Relaxed structures from a DFT study of these cases:
- V (Im-3m)
- pseudomorphic V on Ta(100)

They can include metastable forms and reference structures, such as a clean host or a free molecule. Learned potentials proposed many of the starting structures, and made any amorphous part.

Whole layers (Ta10V, net moment 2 μB), relaxed in r2SCAN+rVV10 with the first 2 atoms held:
11
Lattice="3.2942 0 0 0 3.2942 0 0 0 36.8" pbc="T T F"
Ta 0 0 2
Ta 1.647 1.647 3.647
Ta 0 0 5.258
Ta 1.647 1.647 6.947
Ta 0 0 8.585
Ta 1.647 1.647 10.229
Ta 0 0 11.892
Ta 1.647 1.647 13.535
Ta 0 0 15.155
Ta 1.647 1.647 16.834
V 0 0 18.209

Whole layers (Ta10V), relaxed in PBEsol with the first 2 atoms held:
11
Lattice="3.2815 0 0 0 3.2815 0 0 0 36.6579" pbc="T T F"
Ta 0 0 1.992
Ta 1.641 1.641 3.633
Ta 0 0 5.234
Ta 1.641 1.641 6.92
Ta 0 0 8.535
Ta 1.641 1.641 10.181
Ta 0 0 11.843
Ta 1.641 1.641 13.452
Ta 0 0 15.11
Ta 1.641 1.641 16.778
V 0 0 18.012

Whole layers (Ta10V), relaxed in rev-vdW-DF2 with the first 2 atoms held:
11
Lattice="3.3005 0 0 0 3.3005 0 0 0 36.8703" pbc="T T F"
Ta 0 0 2.004
Ta 1.65 1.65 3.654
Ta 0 0 5.268
Ta 1.65 1.65 6.964
Ta 0 0 8.589
Ta 1.65 1.65 10.245
Ta 0 0 11.918
Ta 1.65 1.65 13.539
Ta 0 0 15.205
Ta 1.65 1.65 16.884
V 0 0 18.129

Whole layers (Ta10V), relaxed in RPBE with the first 2 atoms held:
11
Lattice="3.3392 0 0 0 3.3392 0 0 0 37.3027" pbc="T T F"
Ta 0 0 2.027
Ta 1.67 1.67 3.697
Ta 0 0 5.332
Ta 1.67 1.67 7.043
Ta 0 0 8.694
Ta 1.67 1.67 10.37
Ta 0 0 12.06
Ta 1.67 1.67 13.707
Ta 0 0 15.394
Ta 1.67 1.67 17.09
V 0 0 18.35

Whole layers (Ta10V2, net moment 0.4 μB), relaxed in r2SCAN+rVV10 with the first 2 atoms held:
12
Lattice="3.2942 0 0 0 3.2942 0 0 0 36.8" pbc="T T F"
Ta 0 0 2
Ta 1.647 1.647 3.647
Ta 0 0 5.257
Ta 1.647 1.647 6.947
Ta 0 0 8.582
Ta 1.647 1.647 10.224
Ta 0 0 11.884
Ta 1.647 1.647 13.54
Ta 0 0 15.173
Ta 1.647 1.647 16.826
V 0 0 18.363
V 1.647 1.647 19.541

Whole layers (Ta10V2), relaxed in PBEsol with the first 2 atoms held:
12
Lattice="3.2815 0 0 0 3.2815 0 0 0 36.6579" pbc="T T F"
Ta 0 0 1.992
Ta 1.641 1.641 3.633
Ta 0 0 5.235
Ta 1.641 1.641 6.917
Ta 0 0 8.542
Ta 1.641 1.641 10.175
Ta 0 0 11.832
Ta 1.641 1.641 13.482
Ta 0 0 15.095
Ta 1.641 1.641 16.742
V 0 0 18.308
V 1.641 1.641 19.422

Whole layers (Ta10V2, net moment 0.1 μB), relaxed in rev-vdW-DF2 with the first 2 atoms held:
12
Lattice="3.3005 0 0 0 3.3005 0 0 0 36.8703" pbc="T T F"
Ta 0 0 2.004
Ta 1.65 1.65 3.654
Ta 0 0 5.268
Ta 1.65 1.65 6.959
Ta 0 0 8.593
Ta 1.65 1.65 10.237
Ta 0 0 11.904
Ta 1.65 1.65 13.563
Ta 0 0 15.187
Ta 1.65 1.65 16.843
V 0 0 18.414
V 1.65 1.65 19.537

Whole layers (Ta10V2, net moment 0.3 μB), relaxed in RPBE with the first 2 atoms held:
12
Lattice="3.3392 0 0 0 3.3392 0 0 0 37.3027" pbc="T T F"
Ta 0 0 2.027
Ta 1.67 1.67 3.697
Ta 0 0 5.33
Ta 1.67 1.67 7.04
Ta 0 0 8.695
Ta 1.67 1.67 10.36
Ta 0 0 12.043
Ta 1.67 1.67 13.722
Ta 0 0 15.374
Ta 1.67 1.67 17.045
V 0 0 18.625
V 1.67 1.67 19.784

Whole layers (Ta10V3, net moment 0.9 μB), relaxed in r2SCAN+rVV10 with the first 2 atoms held:
13
Lattice="3.2942 0 0 0 3.2942 0 0 0 36.8" pbc="T T F"
Ta 0 0 2
Ta 1.647 1.647 3.647
Ta 0 0 5.257
Ta 1.647 1.647 6.948
Ta 0 0 8.585
Ta 1.647 1.647 10.228
Ta 0 0 11.888
Ta 1.647 1.647 13.542
Ta 0 0 15.188
Ta 1.647 1.647 16.833
V 0 0 18.322
V 1.647 1.647 19.678
V 0 0 20.857

Whole layers (Ta10V3, net moment 0.3 μB), relaxed in PBEsol with the first 2 atoms held:
13
Lattice="3.2815 0 0 0 3.2815 0 0 0 36.6579" pbc="T T F"
Ta 0 0 1.992
Ta 1.641 1.641 3.633
Ta 0 0 5.234
Ta 1.641 1.641 6.917
Ta 0 0 8.543
Ta 1.641 1.641 10.181
Ta 0 0 11.832
Ta 1.641 1.641 13.478
Ta 0 0 15.118
Ta 1.641 1.641 16.747
V 0 0 18.222
V 1.641 1.641 19.62
V 0.001 0.001 20.669

Whole layers (Ta10V3, net moment 0.6 μB), relaxed in rev-vdW-DF2 with the first 2 atoms held:
13
Lattice="3.3005 0 0 0 3.3005 0 0 0 36.8703" pbc="T T F"
Ta 0 0 2.004
Ta 1.65 1.65 3.654
Ta 0 0 5.267
Ta 1.65 1.65 6.959
Ta 0 0 8.595
Ta 1.65 1.65 10.242
Ta 0 0 11.903
Ta 1.65 1.65 13.558
Ta 3.3 3.3 15.206
Ta 1.65 1.65 16.849
V 3.3 3.3 18.329
V 1.65 1.65 19.73
V 3.3 3.3 20.789

Whole layers (Ta10V3, net moment 0.8 μB), relaxed in RPBE with the first 2 atoms held:
13
Lattice="3.3392 0 0 0 3.3392 0 0 0 37.3027" pbc="T T F"
Ta 0 0 2.027
Ta 1.67 1.67 3.697
Ta 0 0 5.33
Ta 1.67 1.67 7.04
Ta 0 0 8.698
Ta 1.67 1.67 10.364
Ta 0 0 12.046
Ta 1.67 1.67 13.722
Ta 0 0 15.393
Ta 1.67 1.67 17.058
V 0 0 18.562
V 1.67 1.67 19.967
V 0 0 21.093

Whole layers (Ta10V), relaxed in r2SCAN+rVV10 with the first 2 atoms held:
11
Lattice="3.2942 0 0 0 3.2942 0 0 0 36.8" pbc="T T F"
Ta 0 0 2
Ta 1.647 1.647 3.647
Ta 0 0 5.259
Ta 1.647 1.647 6.951
Ta 0 0 8.582
Ta 1.647 1.647 10.236
Ta 0 0 11.902
Ta 1.647 1.647 13.528
Ta 0 0 15.217
V 1.647 1.647 16.779
Ta 0 0 18.061

Whole layers (Ta10V), relaxed in PBEsol with the first 2 atoms held:
11
Lattice="3.2815 0 0 0 3.2815 0 0 0 36.6579" pbc="T T F"
Ta 0 0 1.992
Ta 1.641 1.641 3.633
Ta 0 0 5.236
Ta 1.641 1.641 6.924
Ta 0 0 8.54
Ta 1.641 1.641 10.187
Ta 0 0 11.85
Ta 1.641 1.641 13.46
Ta 0 0 15.134
V 1.641 1.641 16.695
Ta 0 0 17.968

Whole layers (Ta10V), relaxed in rev-vdW-DF2 with the first 2 atoms held:
11
Lattice="3.3005 0 0 0 3.3005 0 0 0 36.8703" pbc="T T F"
Ta 0 0 2.004
Ta 1.65 1.65 3.654
Ta 0 0 5.269
Ta 1.65 1.65 6.965
Ta 0 0 8.591
Ta 1.65 1.65 10.248
Ta 0 0 11.92
Ta 1.65 1.65 13.54
Ta 0 0 15.224
V 1.65 1.65 16.791
Ta 0 0 18.073

Whole layers (Ta10V), relaxed in RPBE with the first 2 atoms held:
11
Lattice="3.3392 0 0 0 3.3392 0 0 0 37.3027" pbc="T T F"
Ta 0 0 2.027
Ta 1.67 1.67 3.697
Ta 0 0 5.332
Ta 1.67 1.67 7.044
Ta 0 0 8.694
Ta 1.67 1.67 10.372
Ta 0 0 12.061
Ta 1.67 1.67 13.707
Ta 0 0 15.413
V 1.67 1.67 17.002
Ta 0 0 18.292
